Relaxed structures from a DFT study of an adlayer of N(CH3)3 on Al-terminated Ni2Al3(10-11)

They can include metastable forms and reference structures, such as a clean host or a free molecule. Learned potentials proposed many of the starting structures, and made any amorphous part.

A slab (Al60C3H9NNi30), relaxed in rev-vdW-DF2 with the first 50 atoms held:
103
Lattice="11.7163 0 0 -5.5533 10.3166 0 0 0 25" pbc="T T F"
Al 5.361 1.13 6
Al 1.908 3.193 6
Al -1.546 5.256 6
Al 6.716 7.32 6
Al 3.262 9.383 6
Al 2.685 0.572 6.107
Al 8.154 1.882 6.054
Al -0.769 2.635 6.107
Al 4.7 3.946 6.054
Al 7.493 4.698 6.107
Al 1.246 6.009 6.054
Al 4.039 6.762 6.107
Al -2.208 8.072 6.054
Al 0.585 8.825 6.107
Al 6.055 10.136 6.054
Ni 9.837 0.777 7.418
Ni 6.383 2.841 7.418
Ni 2.929 4.904 7.418
Ni -0.524 6.967 7.418
Ni -3.978 9.031 7.418
Ni 7.162 0.221 7.528
Ni 3.708 2.284 7.528
Ni 0.254 4.348 7.528
Ni -3.2 6.411 7.528
Ni 5.063 8.474 7.528
Al 2.598 0.427 8.839
Al -0.856 2.49 8.839
Al 7.407 4.553 8.839
Al 3.953 6.617 8.839
Al 0.499 8.68 8.839
Al 5.391 1.179 8.892
Al 8.184 1.932 8.946
Al 1.937 3.243 8.892
Al 4.73 3.995 8.946
Al -1.517 5.306 8.892
Al 1.276 6.059 8.946
Al 6.746 7.369 8.892
Al -2.178 8.122 8.946
Al 3.292 9.433 8.892
Al 6.085 10.185 8.946
Ni 7.074 0.074 10.257
Ni 3.62 2.138 10.257
Ni 0.166 4.201 10.257
Ni -3.287 6.264 10.257
Ni 4.975 8.328 10.257
Ni 0.945 1.582 10.366
Ni 9.207 3.645 10.366
Ni 5.753 5.708 10.366
Ni 2.299 7.771 10.366
Ni -1.155 9.835 10.366
Al 4.651 3.864 11.641
Al 1.192 5.924 11.635
Al -2.256 7.984 11.635
Al 6.007 10.053 11.643
Al 2.613 0.448 11.71
Al 8.092 1.782 11.699
Al -0.862 2.485 11.688
Al 7.409 4.552 11.696
Al 3.964 6.64 11.711
Al 0.519 8.713 11.724
Al 5.412 1.233 11.757
Al 1.956 3.283 11.777
Al -1.499 5.335 11.78
Al 6.772 7.405 11.775
Al 3.33 9.479 11.752
Ni 0.852 1.393 13.193
Ni 9.097 3.46 13.225
Ni 5.633 5.536 13.193
Ni 2.18 7.58 13.188
Ni -1.265 9.642 13.181
Ni 9.854 0.893 13.312
Ni 6.476 2.908 13.309
Ni 2.992 4.984 13.268
Ni -0.481 7.041 13.258
Ni -3.938 9.124 13.267
Al 5.427 1.063 14.43
Al -0.665 2.762 14.384
Al 4.556 3.645 14.398
Al 7.546 4.833 14.403
Al 1.077 5.706 14.404
Al -2.389 7.794 14.406
Al 3.175 9.409 14.419
Al 5.859 9.864 14.401
Al 2.762 0.64 14.465
Al 1.941 3.158 14.489
Al -1.559 5.254 14.489
Al 4.067 6.862 14.465
Al 6.677 7.327 14.486
Al 0.588 8.832 14.5
Al 8.071 1.744 14.704
N 8.185 1.922 16.91
H 10.185 1.228 17.009
H 10.006 3.014 16.955
H 7.83 4.015 16.98
H 6.36 2.99 17.056
H 6.59 0.56 17.248
H 2.658 10.141 17.242
C 9.589 2.081 17.363
C 7.402 3.087 17.39
C 7.634 0.704 17.558
H 9.629 2.122 18.466
H 7.435 3.136 18.493
H 7.691 0.813 18.656

A slab (Al60C3H9NNi30), relaxed in rev-vdW-DF2 with the first 50 atoms held:
103
Lattice="11.7163 0 0 -5.5533 10.3166 0 0 0 25" pbc="T T F"
Al 5.361 1.13 6
Al 1.908 3.193 6
Al -1.546 5.256 6
Al 6.716 7.32 6
Al 3.262 9.383 6
Al 2.685 0.572 6.107
Al 8.154 1.882 6.054
Al -0.769 2.635 6.107
Al 4.7 3.946 6.054
Al 7.493 4.698 6.107
Al 1.246 6.009 6.054
Al 4.039 6.762 6.107
Al -2.208 8.072 6.054
Al 0.585 8.825 6.107
Al 6.055 10.136 6.054
Ni 9.837 0.777 7.418
Ni 6.383 2.841 7.418
Ni 2.929 4.904 7.418
Ni -0.524 6.967 7.418
Ni -3.978 9.031 7.418
Ni 7.162 0.221 7.528
Ni 3.708 2.284 7.528
Ni 0.254 4.348 7.528
Ni -3.2 6.411 7.528
Ni 5.063 8.474 7.528
Al 2.598 0.427 8.839
Al -0.856 2.49 8.839
Al 7.407 4.553 8.839
Al 3.953 6.617 8.839
Al 0.499 8.68 8.839
Al 5.391 1.179 8.892
Al 8.184 1.932 8.946
Al 1.937 3.243 8.892
Al 4.73 3.995 8.946
Al -1.517 5.306 8.892
Al 1.276 6.059 8.946
Al 6.746 7.369 8.892
Al -2.178 8.122 8.946
Al 3.292 9.433 8.892
Al 6.085 10.185 8.946
Ni 7.074 0.074 10.257
Ni 3.62 2.138 10.257
Ni 0.166 4.201 10.257
Ni -3.287 6.264 10.257
Ni 4.975 8.328 10.257
Ni 0.945 1.582 10.366
Ni 9.207 3.645 10.366
Ni 5.753 5.708 10.366
Ni 2.299 7.771 10.366
Ni -1.155 9.835 10.366
Al 8.107 1.799 11.644
Al 1.198 5.927 11.64
Al -2.261 7.987 11.635
Al 6.006 10.048 11.634
Al 2.62 0.461 11.725
Al 5.431 1.228 11.747
Al -0.841 2.511 11.709
Al 4.637 3.847 11.699
Al 7.4 4.547 11.688
Al 3.958 6.62 11.703
Al 0.51 8.703 11.711
Al 1.957 3.296 11.758
Al -1.498 5.346 11.778
Al 6.764 7.399 11.776
Al 3.318 9.469 11.775
Ni 0.835 1.389 13.177
Ni 9.115 3.455 13.193
Ni 5.643 5.524 13.225
Ni 2.18 7.599 13.194
Ni -1.275 9.642 13.19
Ni 9.877 0.872 13.267
Ni 6.399 2.959 13.317
Ni 3.02 4.97 13.307
Ni -0.463 7.048 13.27
Ni -3.936 9.105 13.256
Al 5.271 1.157 14.409
Al 7.957 1.609 14.405
Al 1.975 3.123 14.431
Al 7.599 4.829 14.381
Al 1.101 5.707 14.395
Al 4.086 6.884 14.421
Al -2.383 7.765 14.403
Al 5.877 9.866 14.406
Al 2.683 0.576 14.504
Al -0.69 2.704 14.464
Al -1.513 5.221 14.491
Al 6.694 7.323 14.482
Al 0.616 8.927 14.464
Al 3.229 9.386 14.486
Al 4.615 3.812 14.707
N 4.719 3.982 16.914
H 6.802 3.603 17.001
H 6.351 5.34 16.954
H 4.037 5.992 17
H 2.749 4.75 17.087
H 5.08 1.913 17.228
H 3.361 2.382 17.24
C 6.083 4.354 17.36
C 3.767 5.006 17.41
C 4.369 2.687 17.551
H 6.123 4.393 18.464
H 3.807 5.054 18.513
H 4.412 2.792 18.649

A slab (Al60C3H9NNi30), relaxed in rev-vdW-DF2 with the first 50 atoms held:
103
Lattice="11.7163 0 0 -5.5533 10.3166 0 0 0 25" pbc="T T F"
Al 5.361 1.13 6
Al 1.908 3.193 6
Al -1.546 5.256 6
Al 6.716 7.32 6
Al 3.262 9.383 6
Al 2.685 0.572 6.107
Al 8.154 1.882 6.054
Al -0.769 2.635 6.107
Al 4.7 3.946 6.054
Al 7.493 4.698 6.107
Al 1.246 6.009 6.054
Al 4.039 6.762 6.107
Al -2.208 8.072 6.054
Al 0.585 8.825 6.107
Al 6.055 10.136 6.054
Ni 9.837 0.777 7.418
Ni 6.383 2.841 7.418
Ni 2.929 4.904 7.418
Ni -0.524 6.967 7.418
Ni -3.978 9.031 7.418
Ni 7.162 0.221 7.528
Ni 3.708 2.284 7.528
Ni 0.254 4.348 7.528
Ni -3.2 6.411 7.528
Ni 5.063 8.474 7.528
Al 2.598 0.427 8.839
Al -0.856 2.49 8.839
Al 7.407 4.553 8.839
Al 3.953 6.617 8.839
Al 0.499 8.68 8.839
Al 5.391 1.179 8.892
Al 8.184 1.932 8.946
Al 1.937 3.243 8.892
Al 4.73 3.995 8.946
Al -1.517 5.306 8.892
Al 1.276 6.059 8.946
Al 6.746 7.369 8.892
Al -2.178 8.122 8.946
Al 3.292 9.433 8.892
Al 6.085 10.185 8.946
Ni 7.074 0.074 10.257
Ni 3.62 2.138 10.257
Ni 0.166 4.201 10.257
Ni -3.287 6.264 10.257
Ni 4.975 8.328 10.257
Ni 0.945 1.582 10.366
Ni 9.207 3.645 10.366
Ni 5.753 5.708 10.366
Ni 2.299 7.771 10.366
Ni -1.155 9.835 10.366
Al 8.104 1.802 11.645
Al 4.647 3.86 11.634
Al 1.196 5.923 11.635
Al -2.257 7.993 11.64
Al 2.603 0.44 11.712
Al -0.858 2.483 11.69
Al 7.418 4.576 11.708
Al 3.974 6.655 11.728
Al 0.514 8.701 11.712
Al 3.317 9.493 11.742
Al 6 10.033 11.699
Al 5.411 1.219 11.776
Al 1.955 3.275 11.77
Al -1.491 5.341 11.78
Al 6.783 7.412 11.756
Ni 0.835 1.398 13.223
Ni 9.083 3.474 13.193
Ni 5.635 5.522 13.174
Ni 2.186 7.572 13.192
Ni -1.251 9.647 13.195
Ni 9.934 0.846 13.321
Ni 6.449 2.92 13.268
Ni 2.976 4.976 13.252
Ni -0.482 7.059 13.272
Ni -3.965 9.14 13.307
Al 2.762 0.656 14.443
Al 8.005 1.576 14.407
Al -0.707 2.787 14.387
Al 4.551 3.668 14.407
Al 1.06 5.705 14.403
Al 6.611 7.349 14.427
Al -2.409 7.797 14.393
Al 3.333 9.311 14.398
Al 5.372 1.105 14.487
Al 1.927 3.171 14.469
Al 7.517 4.805 14.462
Al -1.592 5.266 14.494
Al 4.039 6.753 14.514
Al 0.661 8.903 14.463
Al 5.982 10.004 14.71
N 6.072 10.159 16.919
H 10.648 1.722 17.005
H 0.722 1.802 16.97
H -3.523 10.08 17.017
H -4.343 8.495 17.13
H 4.939 8.39 17.222
H 3.984 9.898 17.198
C -0.142 1.254 17.37
C -4.393 9.55 17.434
C 4.926 9.442 17.535
H -0.129 1.299 18.474
H -4.368 9.621 18.536
H 4.994 9.513 18.635

A slab (Al60C3H9NNi30), relaxed in rev-vdW-DF2 with the first 50 atoms held:
103
Lattice="11.7163 0 0 -5.5533 10.3166 0 0 0 25" pbc="T T F"
Al 5.361 1.13 6
Al 1.908 3.193 6
Al -1.546 5.256 6
Al 6.716 7.32 6
Al 3.262 9.383 6
Al 2.685 0.572 6.107
Al 8.154 1.882 6.054
Al -0.769 2.635 6.107
Al 4.7 3.946 6.054
Al 7.493 4.698 6.107
Al 1.246 6.009 6.054
Al 4.039 6.762 6.107
Al -2.208 8.072 6.054
Al 0.585 8.825 6.107
Al 6.055 10.136 6.054
Ni 9.837 0.777 7.418
Ni 6.383 2.841 7.418
Ni 2.929 4.904 7.418
Ni -0.524 6.967 7.418
Ni -3.978 9.031 7.418
Ni 7.162 0.221 7.528
Ni 3.708 2.284 7.528
Ni 0.254 4.348 7.528
Ni -3.2 6.411 7.528
Ni 5.063 8.474 7.528
Al 2.598 0.427 8.839
Al -0.856 2.49 8.839
Al 7.407 4.553 8.839
Al 3.953 6.617 8.839
Al 0.499 8.68 8.839
Al 5.391 1.179 8.892
Al 8.184 1.932 8.946
Al 1.937 3.243 8.892
Al 4.73 3.995 8.946
Al -1.517 5.306 8.892
Al 1.276 6.059 8.946
Al 6.746 7.369 8.892
Al -2.178 8.122 8.946
Al 3.292 9.433 8.892
Al 6.085 10.185 8.946
Ni 7.074 0.074 10.257
Ni 3.62 2.138 10.257
Ni 0.166 4.201 10.257
Ni -3.287 6.264 10.257
Ni 4.975 8.328 10.257
Ni 0.945 1.582 10.366
Ni 9.207 3.645 10.366
Ni 5.753 5.708 10.366
Ni 2.299 7.771 10.366
Ni -1.155 9.835 10.366
Al 8.117 1.79 11.627
Al 4.644 3.856 11.637
Al 1.201 5.933 11.649
Al -2.261 7.98 11.638
Al 5.993 10.061 11.624
Al 2.609 0.456 11.713
Al -0.845 2.506 11.726
Al 7.427 4.578 11.713
Al 3.955 6.63 11.704
Al 0.512 8.692 11.709
Al 5.419 1.214 11.764
Al 1.956 3.285 11.771
Al -1.489 5.343 11.769
Al 6.761 7.41 11.767
Al 3.304 9.452 11.843
Ni 0.832 1.388 13.196
Ni 6.413 2.923 13.242
Ni 9.092 3.457 13.191
Ni 5.653 5.517 13.161
Ni -3.918 9.095 13.243
Ni -1.274 9.657 13.159
Ni 9.873 0.838 13.325
Ni 2.977 4.986 13.267
Ni -0.476 7.046 13.263
Ni 2.198 7.601 13.274
Al 7.939 1.583 14.349
Al 5.882 9.785 14.339
Al 4.549 3.703 14.428
Al 1.061 5.7 14.411
Al 4.137 6.843 14.423
Al -2.342 7.832 14.431
Al 0.6 8.932 14.437
Al 2.697 0.596 14.484
Al 5.294 1.128 14.471
Al -0.729 2.706 14.474
Al 1.915 3.149 14.474
Al 7.507 4.713 14.488
Al -1.593 5.245 14.471
Al 6.761 7.251 14.475
Al 3.242 9.37 14.725
N 3.281 9.41 17.009
H 10.709 0.07 17.138
H 7.063 0.243 17.18
H 8.581 1.19 17.167
H 3.186 7.3 17.158
H 1.602 8.13 17.161
H 5.231 8.596 17.152
C 8.103 0.268 17.532
C 2.639 8.182 17.525
C 4.671 9.47 17.511
H 8.126 0.268 18.637
H 2.642 8.182 18.63
H 4.677 9.489 18.616

A slab (Al60C3H9NNi30), relaxed in rev-vdW-DF2 with the first 50 atoms held:
103
Lattice="11.7163 0 0 -5.5533 10.3166 0 0 0 25" pbc="T T F"
Al 5.361 1.13 6
Al 1.908 3.193 6
Al -1.546 5.256 6
Al 6.716 7.32 6
Al 3.262 9.383 6
Al 2.685 0.572 6.107
Al 8.154 1.882 6.054
Al -0.769 2.635 6.107
Al 4.7 3.946 6.054
Al 7.493 4.698 6.107
Al 1.246 6.009 6.054
Al 4.039 6.762 6.107
Al -2.208 8.072 6.054
Al 0.585 8.825 6.107
Al 6.055 10.136 6.054
Ni 9.837 0.777 7.418
Ni 6.383 2.841 7.418
Ni 2.929 4.904 7.418
Ni -0.524 6.967 7.418
Ni -3.978 9.031 7.418
Ni 7.162 0.221 7.528
Ni 3.708 2.284 7.528
Ni 0.254 4.348 7.528
Ni -3.2 6.411 7.528
Ni 5.063 8.474 7.528
Al 2.598 0.427 8.839
Al -0.856 2.49 8.839
Al 7.407 4.553 8.839
Al 3.953 6.617 8.839
Al 0.499 8.68 8.839
Al 5.391 1.179 8.892
Al 8.184 1.932 8.946
Al 1.937 3.243 8.892
Al 4.73 3.995 8.946
Al -1.517 5.306 8.892
Al 1.276 6.059 8.946
Al 6.746 7.369 8.892
Al -2.178 8.122 8.946
Al 3.292 9.433 8.892
Al 6.085 10.185 8.946
Ni 7.074 0.074 10.257
Ni 3.62 2.138 10.257
Ni 0.166 4.201 10.257
Ni -3.287 6.264 10.257
Ni 4.975 8.328 10.257
Ni 0.945 1.582 10.366
Ni 9.207 3.645 10.366
Ni 5.753 5.708 10.366
Ni 2.299 7.771 10.366
Ni -1.155 9.835 10.366
Al 8.117 1.791 11.626
Al 4.644 3.855 11.637
Al 1.201 5.933 11.65
Al -2.26 7.98 11.637
Al 5.993 10.06 11.624
Al 2.609 0.456 11.713
Al -0.846 2.507 11.726
Al 7.427 4.578 11.713
Al 3.955 6.631 11.705
Al 0.512 8.691 11.708
Al 5.419 1.214 11.764
Al 1.956 3.285 11.771
Al -1.489 5.343 11.769
Al 6.762 7.41 11.766
Al 3.304 9.452 11.843
Ni 0.832 1.389 13.195
Ni 6.413 2.923 13.242
Ni 9.092 3.456 13.192
Ni 5.653 5.517 13.161
Ni -3.919 9.095 13.243
Ni -1.274 9.656 13.159
Ni 9.873 0.838 13.325
Ni 2.976 4.986 13.266
Ni -0.476 7.046 13.264
Ni 2.198 7.601 13.274
Al 7.938 1.581 14.348
Al 5.884 9.789 14.341
Al 4.549 3.705 14.428
Al 1.061 5.7 14.411
Al 4.135 6.84 14.425
Al -2.344 7.83 14.431
Al 0.601 8.934 14.435
Al 2.696 0.595 14.485
Al 5.292 1.129 14.471
Al -0.728 2.705 14.475
Al 1.916 3.148 14.474
Al 7.508 4.714 14.487
Al -1.592 5.244 14.472
Al 6.758 7.253 14.475
Al 3.245 9.368 14.725
N 3.28 9.41 17.009
H 10.716 0.054 17.143
H 7.072 0.259 17.177
H 8.599 1.193 17.165
H 3.166 7.302 17.16
H 1.59 8.145 17.159
H 5.223 8.58 17.156
C 8.112 0.275 17.53
C 2.627 8.188 17.524
C 4.67 9.458 17.514
H 8.133 0.277 18.635
H 2.628 8.189 18.63
H 4.673 9.476 18.619

A slab (Al60C6H18N2Ni30), relaxed in rev-vdW-DF2 with the first 50 atoms held:
116
Lattice="11.7163 0 0 -5.5533 10.3166 0 0 0 25" pbc="T T F"
Al 5.361 1.13 6
Al 1.908 3.193 6
Al -1.546 5.256 6
Al 6.716 7.32 6
Al 3.262 9.383 6
Al 2.685 0.572 6.107
Al 8.154 1.882 6.054
Al -0.769 2.635 6.107
Al 4.7 3.946 6.054
Al 7.493 4.698 6.107
Al 1.246 6.009 6.054
Al 4.039 6.762 6.107
Al -2.208 8.072 6.054
Al 0.585 8.825 6.107
Al 6.055 10.136 6.054
Ni 9.837 0.777 7.418
Ni 6.383 2.841 7.418
Ni 2.929 4.904 7.418
Ni -0.524 6.967 7.418
Ni -3.978 9.031 7.418
Ni 7.162 0.221 7.528
Ni 3.708 2.284 7.528
Ni 0.254 4.348 7.528
Ni -3.2 6.411 7.528
Ni 5.063 8.474 7.528
Al 2.598 0.427 8.839
Al -0.856 2.49 8.839
Al 7.407 4.553 8.839
Al 3.953 6.617 8.839
Al 0.499 8.68 8.839
Al 5.391 1.179 8.892
Al 8.184 1.932 8.946
Al 1.937 3.243 8.892
Al 4.73 3.995 8.946
Al -1.517 5.306 8.892
Al 1.276 6.059 8.946
Al 6.746 7.369 8.892
Al -2.178 8.122 8.946
Al 3.292 9.433 8.892
Al 6.085 10.185 8.946
Ni 7.074 0.074 10.257
Ni 3.62 2.138 10.257
Ni 0.166 4.201 10.257
Ni -3.287 6.264 10.257
Ni 4.975 8.328 10.257
Ni 0.945 1.582 10.366
Ni 9.207 3.645 10.366
Ni 5.753 5.708 10.366
Ni 2.299 7.771 10.366
Ni -1.155 9.835 10.366
Al 8.104 1.799 11.644
Al 4.64 3.867 11.63
Al 1.199 5.936 11.614
Al -2.24 7.992 11.626
Al 2.603 0.423 11.698
Al -0.854 2.486 11.691
Al 7.42 4.579 11.709
Al 3.968 6.665 11.74
Al 3.326 9.488 11.74
Al 6 10.035 11.691
Al 5.403 1.231 11.76
Al 1.948 3.272 11.784
Al -1.49 5.337 11.786
Al 6.788 7.413 11.751
Al 0.529 8.723 11.751
Ni 0.837 1.389 13.222
Ni 6.446 2.923 13.249
Ni 9.083 3.466 13.196
Ni 2.981 4.965 13.247
Ni 5.629 5.518 13.175
Ni 2.154 7.567 13.234
Ni -1.237 9.617 13.233
Ni 9.928 0.852 13.292
Ni -0.488 7.057 13.27
Ni -3.974 9.146 13.303
Al 1.019 5.628 14.313
Al -2.454 7.744 14.333
Al 2.789 0.668 14.395
Al 5.411 1.083 14.44
Al 8.01 1.587 14.407
Al -0.696 2.781 14.394
Al 4.548 3.645 14.404
Al 6.596 7.352 14.42
Al 3.305 9.325 14.389
Al 1.932 3.154 14.504
Al 7.506 4.8 14.466
Al -1.611 5.25 14.506
Al 4.027 6.758 14.512
Al 0.606 8.805 14.637
Al 5.949 9.99 14.684
H 0.392 6.446 16.866
H 2.045 7.147 16.93
H -1.523 7.85 16.876
N 0.472 8.564 16.861
N 6.044 10.179 16.928
H 9.76 0.912 17.03
H 1.686 0.975 16.968
H -0.5 1.949 17
H -3.678 9.508 17.036
H -1.339 9.638 16.968
H 6.409 0.297 17.244
H 4.489 8.765 17.221
H 2.297 9.575 17.2
C 1.01 7.253 17.289
H 6.123 8.084 17.264
C -0.933 8.675 17.308
C 1.276 0.043 17.384
C 10.792 1.013 17.396
C 1.252 9.631 17.532
C 5.515 8.949 17.565
H 0.991 7.175 18.392
H -0.99 8.614 18.411
H 1.312 0.094 18.489
H 10.795 1.056 18.501
H 1.194 9.502 18.629
H 5.537 9.06 18.666

A slab (Al60C6H18N2Ni30), relaxed in rev-vdW-DF2 with the first 50 atoms held:
116
Lattice="11.7163 0 0 -5.5533 10.3166 0 0 0 25" pbc="T T F"
Al 5.361 1.13 6
Al 1.908 3.193 6
Al -1.546 5.256 6
Al 6.716 7.32 6
Al 3.262 9.383 6
Al 2.685 0.572 6.107
Al 8.154 1.882 6.054
Al -0.769 2.635 6.107
Al 4.7 3.946 6.054
Al 7.493 4.698 6.107
Al 1.246 6.009 6.054
Al 4.039 6.762 6.107
Al -2.208 8.072 6.054
Al 0.585 8.825 6.107
Al 6.055 10.136 6.054
Ni 9.837 0.777 7.418
Ni 6.383 2.841 7.418
Ni 2.929 4.904 7.418
Ni -0.524 6.967 7.418
Ni -3.978 9.031 7.418
Ni 7.162 0.221 7.528
Ni 3.708 2.284 7.528
Ni 0.254 4.348 7.528
Ni -3.2 6.411 7.528
Ni 5.063 8.474 7.528
Al 2.598 0.427 8.839
Al -0.856 2.49 8.839
Al 7.407 4.553 8.839
Al 3.953 6.617 8.839
Al 0.499 8.68 8.839
Al 5.391 1.179 8.892
Al 8.184 1.932 8.946
Al 1.937 3.243 8.892
Al 4.73 3.995 8.946
Al -1.517 5.306 8.892
Al 1.276 6.059 8.946
Al 6.746 7.369 8.892
Al -2.178 8.122 8.946
Al 3.292 9.433 8.892
Al 6.085 10.185 8.946
Ni 7.074 0.074 10.257
Ni 3.62 2.138 10.257
Ni 0.166 4.201 10.257
Ni -3.287 6.264 10.257
Ni 4.975 8.328 10.257
Ni 0.945 1.582 10.366
Ni 9.207 3.645 10.366
Ni 5.753 5.708 10.366
Ni 2.299 7.771 10.366
Ni -1.155 9.835 10.366
Al 4.654 3.862 11.635
Al 1.195 5.929 11.635
Al 2.599 0.419 11.683
Al 8.088 1.786 11.691
Al -0.862 2.487 11.682
Al 7.423 4.577 11.721
Al 3.969 6.644 11.713
Al 6.775 7.426 11.744
Al -2.26 7.968 11.691
Al 0.512 8.705 11.721
Al 3.327 9.485 11.743
Al 6.006 10.054 11.654
Al 5.407 1.225 11.762
Al 1.959 3.28 11.786
Al -1.484 5.342 11.761
Ni 0.845 1.414 13.174
Ni 9.091 3.461 13.203
Ni 5.634 5.527 13.179
Ni 2.196 7.58 13.179
Ni -1.261 9.645 13.203
Ni 9.875 0.894 13.315
Ni 6.472 2.903 13.298
Ni 2.984 4.994 13.27
Ni -0.511 7.074 13.298
Ni -3.893 9.118 13.316
Al 2.784 0.731 14.376
Al 5.448 1.067 14.431
Al -0.675 2.798 14.374
Al 4.539 3.631 14.386
Al -1.642 5.303 14.431
Al 1.046 5.716 14.385
Al 6.734 7.295 14.405
Al 3.232 9.387 14.404
Al 5.899 9.874 14.415
Al 1.91 3.195 14.513
Al 7.502 4.764 14.472
Al 4.092 6.85 14.473
Al 0.64 8.865 14.47
Al 8.079 1.73 14.68
Al -2.305 7.933 14.681
N 8.192 1.881 16.923
H 9.511 3.541 16.939
N -2.22 8.1 16.926
H -1.403 10.056 16.942
H 10.31 1.94 16.989
H 7.091 3.691 17.035
H -0.104 8.011 17.035
H -3.19 9.983 16.995
H 6.109 2.205 17.143
H -0.929 6.432 17.141
H 7.211 0.028 17.218
H -3.37 6.346 17.223
H 7.404 7.857 17.185
H 3.436 10.248 17.178
C 9.453 2.526 17.356
C 7.056 2.671 17.45
C -2.263 9.515 17.36
C 8.136 0.529 17.53
C -3.376 7.399 17.534
C -0.979 7.486 17.45
H 9.497 2.573 18.46
H -2.24 9.575 18.464
H 8.176 0.614 18.632
H 7.111 2.722 18.553
H -3.32 7.474 18.636
H -0.959 7.556 18.554

A slab (Al60C6H18N2Ni30), relaxed in rev-vdW-DF2 with the first 50 atoms held:
116
Lattice="11.7163 0 0 -5.5533 10.3166 0 0 0 25" pbc="T T F"
Al 5.361 1.13 6
Al 1.908 3.193 6
Al -1.546 5.256 6
Al 6.716 7.32 6
Al 3.262 9.383 6
Al 2.685 0.572 6.107
Al 8.154 1.882 6.054
Al -0.769 2.635 6.107
Al 4.7 3.946 6.054
Al 7.493 4.698 6.107
Al 1.246 6.009 6.054
Al 4.039 6.762 6.107
Al -2.208 8.072 6.054
Al 0.585 8.825 6.107
Al 6.055 10.136 6.054
Ni 9.837 0.777 7.418
Ni 6.383 2.841 7.418
Ni 2.929 4.904 7.418
Ni -0.524 6.967 7.418
Ni -3.978 9.031 7.418
Ni 7.162 0.221 7.528
Ni 3.708 2.284 7.528
Ni 0.254 4.348 7.528
Ni -3.2 6.411 7.528
Ni 5.063 8.474 7.528
Al 2.598 0.427 8.839
Al -0.856 2.49 8.839
Al 7.407 4.553 8.839
Al 3.953 6.617 8.839
Al 0.499 8.68 8.839
Al 5.391 1.179 8.892
Al 8.184 1.932 8.946
Al 1.937 3.243 8.892
Al 4.73 3.995 8.946
Al -1.517 5.306 8.892
Al 1.276 6.059 8.946
Al 6.746 7.369 8.892
Al -2.178 8.122 8.946
Al 3.292 9.433 8.892
Al 6.085 10.185 8.946
Ni 7.074 0.074 10.257
Ni 3.62 2.138 10.257
Ni 0.166 4.201 10.257
Ni -3.287 6.264 10.257
Ni 4.975 8.328 10.257
Ni 0.945 1.582 10.366
Ni 9.207 3.645 10.366
Ni 5.753 5.708 10.366
Ni 2.299 7.771 10.366
Ni -1.155 9.835 10.366
Al 4.652 3.859 11.638
Al 1.193 5.925 11.638
Al 6.006 10.055 11.642
Al 2.607 0.429 11.696
Al 8.095 1.781 11.692
Al -0.858 2.499 11.696
Al 7.412 4.554 11.694
Al 3.969 6.644 11.706
Al -2.269 7.972 11.692
Al 0.497 8.685 11.694
Al 5.411 1.225 11.764
Al 1.96 3.281 11.776
Al -1.485 5.345 11.764
Al 6.771 7.417 11.764
Al 3.321 9.478 11.764
Ni 0.845 1.414 13.176
Ni 9.089 3.456 13.217
Ni 5.634 5.535 13.165
Ni 2.204 7.584 13.165
Ni -1.265 9.641 13.217
Ni 9.871 0.887 13.3
Ni 6.474 2.911 13.311
Ni 2.985 4.996 13.259
Ni -0.505 7.081 13.312
Ni -3.897 9.112 13.3
Al 2.761 0.706 14.409
Al 5.397 1.104 14.438
Al -0.688 2.766 14.409
Al 4.546 3.667 14.399
Al 7.529 4.822 14.401
Al -1.586 5.276 14.437
Al 1.074 5.74 14.399
Al 6.709 7.311 14.448
Al 0.678 8.916 14.4
Al 3.258 9.372 14.448
Al 5.902 9.878 14.388
Al 1.909 3.196 14.492
Al 4.084 6.836 14.475
Al 8.062 1.691 14.671
Al -2.332 7.902 14.671
N 8.196 1.861 16.922
H 8.501 3.952 16.935
N -2.246 8.102 16.923
H -0.545 9.357 16.934
H 10.266 2.329 16.973
H 6.786 3.438 17.032
H -0.191 7.601 17.033
H -2.81 10.147 16.977
H 9.879 0.583 17.054
H -4.167 8.983 17.053
H 8.022 6.591 17.241
H 1.995 10.188 17.241
H 6.25 1.097 17.254
H -2.001 6.026 17.255
C 9.572 1.583 17.392
C 7.809 3.217 17.371
C -0.868 8.401 17.37
C -3.141 9.183 17.393
C 7.284 0.887 17.566
C -2.674 6.838 17.566
H 9.612 1.634 18.496
H 7.852 3.282 18.475
H -0.832 8.469 18.474
H -3.117 9.24 18.497
H 7.366 0.97 18.666
H -2.64 6.949 18.666
